Relaxed surfaces of CrAlSi (I4mm)

Miller indices refer to the conventional cell with roughly a = 3.1 Å, c = 7.9 Å. A slab's termination, or an adsorbate's site, needn't be the most stable one. Unless it was free, the lattice is the bulk crystal's, which may come from another functional.

A (001) slab (4 Al, 4 Cr and 4 Si atoms, net moment 0.4 μB), relaxed in r2SCAN with the first 4 atoms held:
12
Lattice="3.0551 0 0 0 3.0551 0 0 0 29.1626" pbc="T T F"
Cr 1.528 1.528 12.428
Al 0 0 13.837
Si 1.528 1.528 15.325
Cr 0 0 16.521
Si 1.528 1.528 7.321
Cr 0 0 8.352
Al 1.528 1.528 9.812
Si 0 0 11.283
Al 1.528 1.528 17.903
Si 0 0 19.366
Cr 1.528 1.528 20.577
Al 0 0 21.899

A (103) slab (12 Al, 12 Cr and 12 Si atoms), relaxed in r2SCAN with the first 12 atoms held:
36
Lattice="3.0551 0 0 0 12.2881 0 0 0 24.5805" pbc="T T F"
Cr 0 3.17 11.21
Al 1.528 5.248 11.243
Cr 1.528 9.314 11.21
Al 0 11.392 11.243
Si 1.528 1.234 11.336
Si 0 7.378 11.336
Cr 0 0.891 13.245
Cr 1.528 7.035 13.245
Al 1.528 2.969 13.278
Al 0 9.113 13.278
Si 0 5.099 13.37
Si 1.528 11.243 13.37
Cr 1.528 1.65 7.103
Al 0 3.783 7.123
Cr 0 7.794 7.103
Al 1.528 9.927 7.123
Si 1.528 5.885 7.309
Si 0 12.029 7.309
Al 0 1.424 9.249
Cr 0 5.505 9.176
Al 1.528 7.568 9.249
Cr 1.528 11.649 9.176
Si 1.528 3.605 9.305
Si 0 9.75 9.305
Al 1.528 0.649 15.261
Cr 1.528 4.714 15.331
Al 0 6.793 15.261
Cr 0 10.858 15.331
Si 0 2.83 15.385
Si 1.528 8.974 15.385
Si 0 0.39 17.292
Cr 1.528 2.327 17.327
Si 1.528 6.534 17.292
Cr 0 8.471 17.327
Al 0 4.409 17.47
Al 1.528 10.553 17.47

A (105) slab (16 Al, 16 Cr and 16 Si atoms), relaxed in r2SCAN with the first 18 atoms held:
48
Lattice="3.0551 0 0 0 17.33 0 0 0 25.2336" pbc="T T F"
Al 0 5.289 10.879
Al 1.528 13.954 10.879
Si 1.528 7.338 11.469
Si 0 16.003 11.469
Cr 1.528 0.584 11.801
Cr 0 9.249 11.801
Al 0 2.596 12.322
Al 1.528 11.261 12.322
Si 1.528 4.645 12.912
Si 0 13.31 12.912
Cr 0 6.556 13.244
Cr 1.528 15.221 13.244
Al 1.528 8.568 13.765
Al 0 17.233 13.765
Si 1.528 1.952 14.355
Si 0 10.617 14.355
Cr 0 3.863 14.687
Cr 1.528 12.528 14.687
Si 0 6.854 7.268
Si 1.528 15.519 7.268
Cr 0 0.031 7.457
Cr 1.528 8.696 7.457
Al 1.528 2.121 7.928
Al 0 10.786 7.928
Si 0 4.096 8.63
Si 1.528 12.761 8.63
Cr 1.528 5.978 8.893
Cr 0 14.643 8.893
Al 0 8.002 9.5
Al 1.528 16.667 9.5
Si 0 1.433 10.032
Si 1.528 10.098 10.032
Cr 1.528 3.298 10.362
Cr 0 11.964 10.362
Al 1.528 5.878 15.167
Al 0 14.543 15.167
Si 0 7.938 15.741
Si 1.528 16.603 15.741
Cr 0 1.129 16.066
Cr 1.528 9.794 16.066
Al 1.528 3.089 16.706
Al 0 11.754 16.706
Si 0 5.211 17.135
Si 1.528 13.876 17.135
Cr 1.528 7.13 17.542
Cr 0 15.795 17.542
Al 1.528 0.478 18.021
Al 0 9.143 18.021
